Relaxed crystal structures

MgSc2O4 (Cmcm), relaxed in r2SCAN:
{"group": "Cmcm", "cell": {"a": 2.999, "b": 9.981, "c": 10.169}, "sites": [["Mg", "4c", 0, 0.1122, 0.25], ["Sc", "8f", 0, 0.3683, 0.0764], ["O", "4a", 0, 0, 0], ["O", "4c", 0, 0.4728, 0.25], ["O", "8f", 0, 0.27, 0.6168]]}

CaRh2O4 (Cmcm), relaxed in PBEsol:
{"group": "Cmcm", "cell": {"a": 3.099, "b": 9.965, "c": 9.784}, "sites": [["Ca", "4c", 0, 0.1166, 0.25], ["Rh", "8f", 0, 0.3648, 0.0705], ["O", "4a", 0, 0, 0], ["O", "4c", 0, 0.4583, 0.25], ["O", "8f", 0, 0.2599, 0.6092]]}

CaY2O4 (Cmcm), relaxed in PBEsol:
{"group": "Cmcm", "cell": {"a": 3.282, "b": 10.931, "c": 10.805}, "sites": [["Ca", "4c", 0, 0.1118, 0.25], ["Y", "8f", 0, 0.3676, 0.0744], ["O", "4a", 0, 0, 0], ["O", "4c", 0, 0.4679, 0.25], ["O", "8f", 0, 0.267, 0.6135]]}

BaLa2O4 (Cmcm), relaxed in r2SCAN:
{"group": "Cmcm", "cell": {"a": 3.632, "b": 12.032, "c": 11.789}, "sites": [["Ba", "4c", 0, 0.1129, 0.25], ["La", "8f", 0, 0.3673, 0.0728], ["O", "4a", 0, 0, 0], ["O", "4c", 0, 0.4583, 0.25], ["O", "8f", 0, 0.2627, 0.6052]]}

SrNd2O4 (Cmcm), relaxed in PBEsol:
{"group": "Cmcm", "cell": {"a": 3.469, "b": 11.561, "c": 11.359}, "sites": [["Sr", "4c", 0, 0.113, 0.25], ["Nd", "8f", 0, 0.3678, 0.0744], ["O", "4a", 0, 0, 0], ["O", "4c", 0, 0.467, 0.25], ["O", "8f", 0, 0.2654, 0.6119]]}

SrLa2O4 (Cmcm), relaxed in r2SCAN:
{"group": "Cmcm", "cell": {"a": 3.557, "b": 11.895, "c": 11.508}, "sites": [["Sr", "4c", 0, 0.113, 0.25], ["La", "8f", 0, 0.3682, 0.0749], ["O", "4a", 0, 0, 0], ["O", "4c", 0, 0.4703, 0.25], ["O", "8f", 0, 0.2667, 0.611]]}

BaAc2O4 (Cmcm), relaxed in r2SCAN:
{"group": "Cmcm", "cell": {"a": 3.726, "b": 12.428, "c": 12.071}, "sites": [["Ba", "4c", 0, 0.1136, 0.25], ["Ac", "8f", 0, 0.3683, 0.0738], ["O", "4a", 0, 0, 0], ["O", "4c", 0, 0.4669, 0.25], ["O", "8f", 0, 0.2645, 0.6069]]}

BaAc2O4 (Pnma), relaxed in r2SCAN:
{"group": "Pnma", "cell": {"a": 10.884, "b": 3.828, "c": 12.966}, "sites": [["Ba", "4c", 0.2458, 0.25, 0.1436], ["Ac", "4c", 0.4072, 0.25, 0.3891], ["Ac", "4c", 0.4323, 0.25, 0.8818], ["O", "4c", 0.1368, 0.25, 0.5117], ["O", "4c", 0.2216, 0.25, 0.8127], ["O", "4c", 0.4362, 0.25, 0.583], ["O", "4c", 0.4921, 0.25, 0.2134]]}

BaAc2O4 (R-3m), relaxed in r2SCAN:
{"group": "R-3m", "cell": {"a": 4.055, "c": 28.495}, "sites": [["Ba", "3a", 0, 0, 0], ["Ac", "6c", 0, 0, 0.2237], ["O", "6c", 0, 0, 0.1347], ["O", "6c", 0, 0, 0.387]]}
